Relaxed surfaces of Ag2GeTe3 (Imm2)

Miller indices refer to the conventional cell with roughly a = 4.6 Å, b = 13.4 Å, c = 6.3 Å. A slab's termination, or an adsorbate's site, needn't be the most stable one. Unless it was free, the lattice is the bulk crystal's, which may come from another functional.

A (010) slab (4 Ag, 2 Ge and 6 Te atoms), relaxed in r2SCAN+rVV10:
12
Lattice="4.4414 0 0 0 6.3287 0 0 0 25.2902" pbc="T T F"
Te 0 1.522 7.093
Ag 2.221 2.85 7.912
Ge 0 0.28 9.31
Te 2.221 5.056 9.447
Te 0 1.653 11.509
Ag 2.221 3.225 11.533
Ag 0 0.061 13.758
Te 2.221 4.817 13.781
Te 0 1.891 15.843
Ge 2.221 3.444 15.98
Ag 0 6.014 17.378
Te 2.221 4.687 18.197

A (011) slab (12 Ag, 6 Ge and 18 Te atoms), relaxed in r2SCAN+rVV10 with the first 18 atoms held:
36
Lattice="7.6235 0 0 -2.5875 8.4975 0 0 0 31.5058" pbc="T T F"
Te 5.122 3.881 11.476
Te 3.829 8.13 11.476
Ag 6.448 1.963 12.902
Ag 5.154 6.212 12.902
Te 1.397 2.747 13.556
Te 0.104 6.996 13.556
Ge 2.7 0.822 14.979
Ge 1.406 5.071 14.979
Te 5.143 1.566 15.303
Te 3.849 5.815 15.303
Ag 5.14 3.886 16.747
Ag 3.846 8.135 16.747
Te 1.419 0.432 17.177
Te 0.126 4.681 17.177
Ag 1.451 2.763 18.604
Ag 0.157 7.012 18.604
Te 4.024 3.547 19.258
Te 2.73 7.795 19.258
Te 6.621 2.018 7.768
Te 4.98 6.131 7.896
Ag 4.222 1.253 8.482
Te 1.294 5.094 9.214
Ge -2.561 8.434 9.236
Ge -1.169 4.369 9.292
Te 2.304 0.719 10.157
Ag 2.437 3.395 10.981
Ag 1.325 7.11 11.011
Ge 5.283 1.64 20.664
Ge 3.935 5.81 20.68
Te 0.127 2.37 21.014
Te -1.219 6.598 20.968
Ag 1.877 0.539 21.978
Ag 0.549 4.859 21.999
Ag 1.513 7.433 22.797
Te 4.153 1.589 23.003
Te 3.017 5.246 23.04

A (100) slab (10 Ag, 5 Ge and 15 Te atoms), relaxed in r2SCAN+rVV10:
30
Lattice="6.3287 0 0 0 13.1413 0 0 0 23.2828" pbc="T T F"
Te 1.502 2.108 6.789
Te 1.502 11.034 6.789
Te 1.852 6.571 7.328
Ge 0.695 0 7.872
Ag 0.499 4.324 8.037
Ag 0.499 8.817 8.037
Ag 2.774 2.139 9.205
Ag 2.774 11.002 9.205
Te 4.891 0 9.427
Te 4.546 4.311 9.471
Ge 3.261 6.571 9.453
Te 4.546 8.83 9.471
Ge 0.062 0 11.641
Te 1.552 2.099 11.641
Ag 6.272 4.377 11.641
Te 1.657 6.571 11.641
Ag 6.272 8.764 11.641
Te 1.552 11.042 11.641
Te 4.546 4.311 13.812
Ge 3.261 6.571 13.83
Te 4.546 8.83 13.812
Te 4.891 0 13.856
Ag 2.774 2.139 14.078
Ag 2.774 11.002 14.078
Ag 0.499 4.324 15.245
Ag 0.499 8.817 15.245
Ge 0.695 0 15.411
Te 1.852 6.571 15.955
Te 1.502 2.108 16.494
Te 1.502 11.034 16.494

A (101) slab (8 Ag, 4 Ge and 12 Te atoms), relaxed in r2SCAN+rVV10 with the first 12 atoms held:
24
Lattice="7.6235 0 0 -3.7029 6.6638 0 0 0 26.3152" pbc="T T F"
Ag 5.097 4.443 10.835
Ag 1.408 6.613 10.835
Ge 1.221 2.075 10.934
Te 6.402 2.182 11.738
Te -1.202 6.656 11.738
Te 2.523 4.289 11.844
Ag 6.405 2.148 14.471
Ag -1.233 6.642 14.471
Ge 2.514 4.274 14.57
Te 3.795 2.191 15.374
Te 0.072 4.381 15.374
Te 3.817 6.488 15.48
Ge 0.145 0.247 6.874
Ag 3.997 2.422 7.975
Ag 0.175 4.67 7.975
Te 5.413 0.173 8.081
Te -2.478 4.815 8.081
Te 1.33 2.26 8.324
Ag 3.617 1.91 18.13
Ag -0.087 4.089 18.13
Ge 3.697 6.284 18.163
Te 4.93 4.172 19.01
Te 1.252 6.336 19.01
Te 1.004 1.706 19.052
